Relaxed surfaces of HfZrO4 (P-4m2)

Miller indices refer to the conventional cell with roughly a = 3.6 Å, c = 5.2 Å. A slab's termination, or an adsorbate's site, needn't be the most stable one. Unless it was free, the lattice is the bulk crystal's, which may come from another functional.

A (101) slab (5 Hf, 20 O and 5 Zr atoms), relaxed in r2SCAN with the first 10 atoms held:
30
Lattice="3.589 0 0 0 6.3312 0 0 0 28.6214" pbc="T T F"
O 1.795 3.1 11.927
O 0 0.407 12.251
O 1.795 5.261 13.413
O 0 2.543 13.721
Hf 0 0.228 14.306
Zr 1.795 3.393 14.306
O 1.795 1.066 14.883
O 0 4.704 15.208
O 1.795 3.226 16.37
O 0 0.508 16.678
O 1.795 3.115 7.563
O 0 0.275 7.777
Zr 1.795 1.237 8.375
Hf 0 4.298 8.521
O 1.795 5.162 9.071
O 0 2.438 9.332
O 1.795 1.002 10.459
O 0 4.577 10.735
Zr 1.795 5.467 11.324
Hf 0 2.259 11.374
Zr 1.795 1.361 17.237
Hf 0 4.493 17.289
O 1.795 5.361 17.868
O 0 2.632 18.156
O 1.795 1.191 19.285
O 0 4.777 19.55
Zr 1.795 5.662 20.119
Hf 0 2.396 20.218
O 1.795 3.314 20.833
O 0 0.526 21.045

A (114) slab (9 Hf, 36 O and 9 Zr atoms), relaxed in r2SCAN:
54
Lattice="5.0756 0 0 0 11.4128 0 0 0 24.9547" pbc="T T F"
O 3.807 5.582 7.421
O 3.785 11.284 7.397
Zr 2.766 1.392 8.11
O 4.018 2.931 8.224
Hf 4.843 7.055 8.163
O 3.596 8.602 8.233
O 1.544 3.189 8.54
O 0.987 8.845 8.527
O 1.065 0.633 8.944
Hf 2.845 4.699 8.933
Zr 4.778 10.413 8.897
O 1.433 6.275 9.02
O 3.69 0.914 9.861
Hf 0.181 2.543 9.873
O 3.904 6.579 9.867
Zr 2.369 8.272 9.886
O 3.955 4.03 10.539
O 3.649 9.806 10.507
O 1.34 4.248 10.945
O 1.197 9.98 10.922
Hf 2.575 0.086 11.481
Zr 0.013 5.805 11.477
O 1.093 1.636 11.552
O 1.448 7.384 11.599
O 3.582 1.88 12.231
O 4.017 7.668 12.185
Zr 2.519 3.575 12.477
Hf 0.08 9.282 12.477
O 3.582 5.271 12.724
O 4.017 10.895 12.769
O 1.093 5.515 13.403
O 1.448 11.18 13.356
Zr 0.013 1.345 13.478
Hf 2.575 7.064 13.473
O 1.34 2.902 14.009
O 1.197 8.584 14.032
O 3.955 3.121 14.415
O 3.649 8.757 14.448
O 3.904 0.572 15.088
Hf 0.181 4.608 15.082
O 3.69 6.237 15.094
Zr 2.369 10.292 15.068
O 1.433 0.875 15.935
Hf 2.845 2.452 16.022
O 1.065 6.518 16.011
Zr 4.778 8.15 16.058
O 1.544 3.961 16.415
O 0.987 9.719 16.428
O 4.018 4.22 16.73
O 3.596 9.962 16.721
Hf 4.843 0.096 16.792
Zr 2.766 5.759 16.845
O 3.807 1.569 17.534
O 3.785 7.279 17.558

A (103) slab (7 Hf, 28 O and 7 Zr atoms), relaxed in r2SCAN with the first 20 atoms held:
42
Lattice="3.589 0 0 0 11.9638 0 0 0 27.797" pbc="T T F"
Zr 1.795 5.026 11.558
Hf 0 11.008 11.558
O 1.795 7.091 11.705
O 0 1.346 12.194
O 1.795 11.451 12.474
O 0 5.719 12.99
Zr 1.795 1.796 13.123
Hf 0 7.778 13.123
O 1.795 3.861 13.27
O 0 10.079 13.759
O 1.795 8.221 14.038
O 0 2.489 14.554
Hf 0 4.548 14.688
Zr 1.795 10.529 14.688
O 1.795 0.631 14.834
O 0 6.85 15.323
O 1.795 4.991 15.603
O 0 11.223 16.119
Hf 0 1.318 16.252
Zr 1.795 7.299 16.252
O 0 11.565 7.505
Zr 1.795 11.888 8.402
O 1.795 1.922 8.754
O 0 7.848 9.166
O 1.795 10.361 9.949
O 0 0.314 9.955
Zr 1.795 8.339 9.99
Hf 0 2.305 10.117
O 0 4.601 10.547
O 1.795 2.773 11.07
O 0 8.996 11.469
O 1.795 9.316 16.352
O 0 3.55 16.751
O 1.795 1.708 17.251
Zr 1.795 4.034 17.721
Hf 0 9.98 17.814
O 1.795 6.035 17.861
O 0 7.963 17.881
O 1.795 10.459 18.629
O 0 4.462 19.072
Hf 0 6.455 19.399
O 1.795 6.773 20.283

A (201) slab (7 Hf, 28 O and 7 Zr atoms), relaxed in r2SCAN with the first 16 atoms held:
42
Lattice="3.589 0 0 0 11.0315 0 0 0 26.6965" pbc="T T F"
Zr 1.795 0.714 11.23
O 1.795 7.206 11.565
O 0 2.218 11.747
Hf 0 8.696 12.078
O 1.795 9.658 12.409
O 0 4.67 12.591
Zr 1.795 5.646 12.926
O 1.795 1.107 13.262
O 0 7.15 13.444
Hf 0 2.597 13.775
O 1.795 3.559 14.106
O 0 9.602 14.288
Zr 1.795 10.578 14.623
O 1.795 6.039 14.959
O 0 1.051 15.141
Hf 0 7.529 15.472
O 0 0.485 7.399
Zr 1.795 1.609 8.013
O 0 2.95 8.205
O 1.795 8.559 8.214
Hf 0 9.79 8.734
O 0 5.847 9.106
O 1.795 10.911 9.123
Zr 1.795 6.846 9.544
O 1.795 2.286 9.889
Hf 0 3.773 10.146
O 0 8.255 10.084
O 1.795 4.72 10.577
O 0 10.717 10.839
O 1.795 8.537 15.857
O 0 3.503 16.138
Zr 1.795 4.471 16.571
O 1.795 11.027 16.622
O 0 5.969 16.814
Hf 0 1.404 17.149
O 1.795 2.37 17.607
O 0 8.362 17.587
Zr 1.795 9.501 17.99
O 1.795 5.31 18.513
O 0 10.75 18.485
Hf 0 6.645 18.679
O 1.795 7.738 19.309

A (105) slab (11 Hf, 44 O and 11 Zr atoms), relaxed in r2SCAN with the first 32 atoms held:
66
Lattice="3.589 0 0 0 18.6876 0 0 0 28.9883" pbc="T T F"
O 1.795 9.364 11.987
O 0 11.243 12.022
O 0 0.172 12.508
Zr 1.795 3.907 12.498
Hf 0 13.251 12.498
O 1.795 16.981 12.473
O 1.795 5.918 12.988
O 0 7.797 13.024
Zr 1.795 0.46 13.5
Hf 0 9.804 13.5
O 1.795 13.534 13.475
O 0 15.413 13.51
O 1.795 2.472 13.99
O 0 4.351 14.025
Hf 0 6.358 14.501
O 1.795 10.088 14.476
O 0 11.967 14.512
Zr 1.795 15.702 14.501
O 0 0.904 15.027
O 1.795 17.713 14.992
Hf 0 2.911 15.503
O 1.795 6.642 15.478
O 0 8.521 15.513
Zr 1.795 12.255 15.503
O 1.795 14.266 15.993
O 0 16.145 16.029
O 1.795 3.195 16.48
O 0 5.074 16.515
Zr 1.795 8.809 16.505
Hf 0 18.153 16.505
O 1.795 10.82 16.995
O 0 12.699 17.03
O 0 17.972 7.582
O 0 14.113 8.543
Zr 1.795 18.136 8.519
O 1.795 1.363 9.205
Zr 1.795 14.382 9.449
O 0 10.496 9.581
O 1.795 16.387 9.804
O 0 18.263 10.112
Zr 1.795 10.819 10.487
Hf 0 1.502 10.607
O 0 7.06 10.601
O 1.795 12.821 10.832
O 0 14.747 11.07
O 0 3.68 11.425
Zr 1.795 7.371 11.524
Hf 0 16.733 11.469
O 1.795 1.786 11.638
O 0 1.565 17.372
Zr 1.795 5.328 17.529
Hf 0 14.691 17.473
O 1.795 18.351 17.559
O 1.795 7.317 17.942
O 0 9.249 18.199
Zr 1.795 1.861 18.423
O 1.795 14.991 18.388
Hf 0 11.249 18.515
O 1.795 3.803 18.893
O 0 5.688 19.221
O 1.795 11.564 19.409
Hf 0 7.69 19.556
O 0 2.048 19.819
O 1.795 7.951 20.448
Hf 0 3.961 20.478
O 1.795 4.122 21.402

A (001) slab (3 Hf, 12 O and 3 Zr atoms), relaxed in r2SCAN with the first 8 atoms held:
18
Lattice="3.589 0 0 0 3.589 0 0 0 30.0887" pbc="T T F"
O 0 1.795 12.157
O 1.795 0 12.716
Hf 0 0 13.733
O 0 1.795 14.75
O 1.795 0 15.309
Zr 1.795 1.795 16.341
O 0 1.795 17.373
O 1.795 0 17.931
O 1.795 0 7.558
Hf 0 0 8.487
O 0 1.795 9.409
O 1.795 0 10.152
Zr 1.795 1.795 11.132
Hf 0 0 18.941
O 0 1.795 19.912
O 1.795 0 20.636
Zr 1.795 1.795 21.582
O 0 1.795 22.527

A (310) slab (10 Hf, 40 O and 10 Zr atoms), relaxed in r2SCAN with the first 20 atoms held:
60
Lattice="5.2157 0 0 0 11.3494 0 0 0 26.3494" pbc="T T F"
Zr 2.608 3.405 11.472
Hf 0 9.08 11.472
O 1.576 1.702 12.04
O 4.198 1.702 12.04
O 1.017 7.377 12.04
O 3.64 7.377 12.04
Zr 2.608 0 12.607
Hf 0 5.675 12.607
O 1.017 3.972 13.175
O 3.64 3.972 13.175
O 1.576 9.647 13.175
O 4.198 9.647 13.175
Hf 0 2.27 13.742
Zr 2.608 7.945 13.742
O 1.017 0.567 14.31
O 3.64 0.567 14.31
O 1.576 6.242 14.31
O 4.198 6.242 14.31
Zr 2.608 4.54 14.877
Hf 0 10.214 14.877
O 4.078 3.514 7.548
O 4.091 9.185 7.489
O 1.876 0.251 8.178
Zr 2.925 2.035 8.282
Hf 5.151 7.712 8.313
O 1.106 5.97 8.601
O 3.795 6.211 8.566
O 4.328 0.608 8.661
Zr 3.026 10.174 8.897
Hf 5.014 4.477 9.057
O 1.603 8.472 9.339
O 1.22 2.729 9.469
O 3.814 2.772 9.933
O 4.196 8.36 9.891
Zr 2.606 6.684 10.203
Hf 0.058 1.08 10.393
O 4.141 5.101 10.851
O 3.715 10.748 10.852
O 1.078 10.756 10.906
O 1.549 5.065 10.97
O 4.298 2.842 15.494
O 3.539 8.513 15.508
O 1.702 2.799 15.56
O 0.888 8.478 15.57
Zr 3.021 1.218 16.224
Hf 4.805 6.892 16.219
O 0.936 5.126 16.41
O 1.648 10.809 16.405
O 3.553 5.074 16.706
O 4.271 10.747 16.693
Hf 0.405 3.192 17.189
Zr 2.205 8.866 17.218
O 1.659 1.647 17.788
O 4.323 1.717 17.81
O 0.94 7.305 17.793
O 3.512 7.388 17.814
Hf 0.496 0.051 17.954
Zr 2.109 5.708 17.995
O 1.137 4.201 18.791
O 1.428 9.906 18.797

A (111) slab (5 Hf, 20 O and 5 Zr atoms), relaxed in r2SCAN with the first 12 atoms held:
30
Lattice="5.0756 0 0 2.5378 5.8003 0 0 0 26.1658" pbc="T T F"
O 6.345 4.441 10.917
Hf 5.076 2.469 11.368
O 1.269 0.497 11.82
O 3.807 0.999 12.064
Zr 2.538 4.814 12.509
O 1.269 2.829 12.954
O 3.807 3.331 13.199
Hf 2.538 1.359 13.65
O 6.345 5.187 14.102
O 3.807 5.689 14.346
Zr 5.076 3.704 14.791
O 3.807 1.718 15.236
O 3.511 2.768 7.519
Zr 4.668 1.245 8.233
O 6.274 5.223 8.374
O 3.623 5.558 8.685
Hf 2.57 3.739 8.999
O 6.048 2.31 9.453
O 3.576 1.65 9.785
Zr 4.989 5.765 10.172
O 3.801 3.954 10.67
O 1.287 2.207 15.493
Hf 5.189 0.45 15.994
O 6.7 4.512 16.379
O 4.215 3.82 16.748
Zr 2.545 2.434 17.183
O 1.525 0.573 17.453
O 3.956 0.939 17.769
Hf 5.563 4.919 17.89
O 1.578 3.401 18.659
